Relaxed point defects in SrSiO3 (C2/c)

Each is one defect in a periodic cell, named by the atoms that it adds and removes. Nearby atoms may have rearranged, and its site needn't be the most stable one. Unless it was free, the lattice is the bulk crystal's, which may come from another functional.

One Si vacancy (O54Si17Sr18, net moment 2 μB), relaxed in r2SCAN:
89
Lattice="-4.0086 0 10.128 16.354 0 -10.1315 1.8445 10.7282 -20.2542" pbc="T T T"
Sr 15.146 9.021 -25.294
O 17.369 7.804 -24.209
Si 16.745 7.423 -22.79
O 15.192 8.06 -22.79
O 10.332 9.351 -22.748
O 13.015 7.804 -21.37
Sr 6.906 9.026 -20.344
Sr 11.116 8.938 -20.242
O 15.298 6.52 -19.212
O 9.142 10.053 -19.198
O 4.823 10.031 -19.091
O 13.157 10.262 -19.142
Si 14.721 6.869 -17.768
Si 8.559 10.424 -17.759
O 13.187 6.215 -17.726
Si 11.654 6.869 -17.684
O 11.863 8.527 -17.695
Si 13.187 9.539 -17.726
O 7.015 9.786 -17.724
Si 5.47 10.424 -17.688
O 9.207 10.031 -16.357
O 0.873 10.262 -16.306
O 11.077 6.52 -16.239
O 4.887 10.053 -16.25
Sr 13.262 5.305 -15.195
Sr 2.913 8.938 -15.205
Sr 7.124 9.026 -15.104
O 11.175 4.02 -14.072
O 5.086 7.588 -14.087
O 8.972 7.799 -14.07
O 15.147 4.255 -14.008
Si 11.183 4.764 -12.662
O 9.858 5.772 -12.661
O 12.509 5.772 -12.663
Si 9.63 7.423 -12.661
Si 5.01 8.305 -12.66
O 3.697 9.351 -12.699
O 11.191 4.02 -11.251
O 7.22 4.255 -11.316
O 4.935 7.588 -11.233
O 1.049 7.799 -11.25
Sr -1.117 9.021 -10.154
Sr 11.279 1.841 -10.118
Sr 9.104 5.305 -10.128
Sr 15.286 1.765 -10.043
Sr 13.163 5.216 -10.005
Sr 5.175 5.332 -10.033
O 13.154 2.82 -8.953
O 9.159 3.103 -9.009
O 7.015 6.529 -8.98
O 3.022 7.039 -8.198
O 10.502 1.347 -7.609
Si 9.179 2.369 -7.598
Si 4.58 3.366 -7.641
O 1.405 4.973 -7.579
O 4.607 4.973 -7.613
O -1.842 8.527 -7.625
O 2.99 7.039 -6.994
O 5.204 2.82 -6.243
O 9.199 3.103 -6.186
O -1.003 6.529 -6.212
Sr 5.195 5.216 -5.19
Sr 0.837 5.332 -5.158
Sr 7.079 1.841 -5.077
Sr 11.284 1.808 -5.05
O 9.339 0.602 -3.972
O 3.147 4.325 -4.029
O 13.268 0.486 -3.934
O 4.973 0.675 -3.923
O 2.325 2.263 -2.609
Si 2.544 3.924 -2.605
Si 5.634 0.285 -2.535
Si 8.715 0.285 -2.533
O 7.175 0.928 -2.534
Si 1.002 1.243 -2.532
O -0.321 2.263 -2.455
Si -0.54 3.924 -2.459
O 1.002 4.552 -2.532
O 1.081 0.486 -1.133
O 5.011 0.602 -1.095
O 9.376 0.675 -1.144
O -1.143 4.325 -1.034
Sr 3.065 1.808 -0.018
O 1.135 2.852 1.052
O 3.848 1.347 2.541
O -1.002 2.761 2.532
Si -2.577 3.366 2.577
O -3.14 2.852 4.012
Sr -0.937 1.765 4.976
